Relaxed structures: PtO2 on MoSi2N4

In the stack, the two sheets are strained by up to about 3% to share a cell.

The stack (Mo9N36O14Pt7Si18), relaxed in r2SCAN+rVV10:
84
Lattice="8.4632 0 0 -4.2316 7.3293 0 0 0 25.6975" pbc="T T F"
N 1.411 0.814 6.955
N 4.232 0.814 6.955
N 7.053 0.814 6.955
N 0 3.258 6.955
N 2.821 3.257 6.956
N 5.642 3.258 6.955
N -1.41 5.701 6.956
N 1.41 5.701 6.955
N 4.232 5.701 6.955
Si 0 1.629 7.481
Si 2.821 1.629 7.481
Si 5.642 1.629 7.481
Si -1.41 4.072 7.481
Si 1.41 4.072 7.481
Si 4.232 4.072 7.481
Si -2.821 6.515 7.481
Si 0 6.515 7.482
Si 2.821 6.515 7.481
N 0 1.629 9.211
N 2.821 1.628 9.211
N 5.642 1.629 9.211
N -1.41 4.072 9.212
N 1.41 4.073 9.212
N 4.232 4.072 9.211
N -2.821 6.514 9.212
N -0.001 6.515 9.212
N 2.82 6.515 9.211
Mo 0 -0.001 10.478
Mo 2.821 0 10.48
Mo 5.641 0 10.479
Mo -1.41 2.443 10.479
Mo 1.411 2.444 10.478
Mo 4.231 2.443 10.478
Mo -2.821 4.885 10.48
Mo 0 4.887 10.481
Mo 2.821 4.886 10.479
N 0.002 1.629 11.741
N 2.821 1.629 11.748
N 5.64 1.631 11.745
N -1.409 4.071 11.749
N 1.413 4.073 11.749
N 4.231 4.07 11.748
N -2.822 6.512 11.746
N 2.82 6.515 11.743
N -0.001 6.516 11.751
Si 0.004 1.628 13.469
Si 2.82 1.628 13.479
Si 5.641 1.633 13.475
Si -1.406 4.07 13.481
Si 1.414 4.074 13.48
Si 4.231 4.07 13.479
Si -2.824 6.509 13.477
Si -0.003 6.518 13.484
Si 2.817 6.517 13.472
N 1.409 0.807 13.993
N 4.232 0.819 14.004
N 7.054 0.819 13.984
N 0.007 3.254 13.998
N 2.821 3.255 14.007
N 5.645 3.26 14.003
N -1.412 5.698 14.007
N 1.409 5.705 14.003
N 4.224 5.7 13.996
O 4.54 2.61 16.848
O 2.124 4.707 16.849
O 6.959 0.516 16.86
O 1.519 1.571 16.855
O -0.904 3.663 16.852
O -3.311 5.756 16.852
O -0.294 6.799 16.851
Pt 3.333 1.218 17.748
Pt 6.353 2.264 17.748
Pt 0.914 3.312 17.748
Pt 3.938 4.358 17.743
Pt 0.312 0.171 17.75
Pt -1.503 5.406 17.751
Pt 1.519 6.451 17.751
O 5.145 0.868 18.648
O -0.296 1.917 18.647
O 2.729 2.964 18.645
O 5.749 4.009 18.647
O 0.31 5.055 18.649
O 3.336 6.101 18.646
O -2.107 7.153 18.649
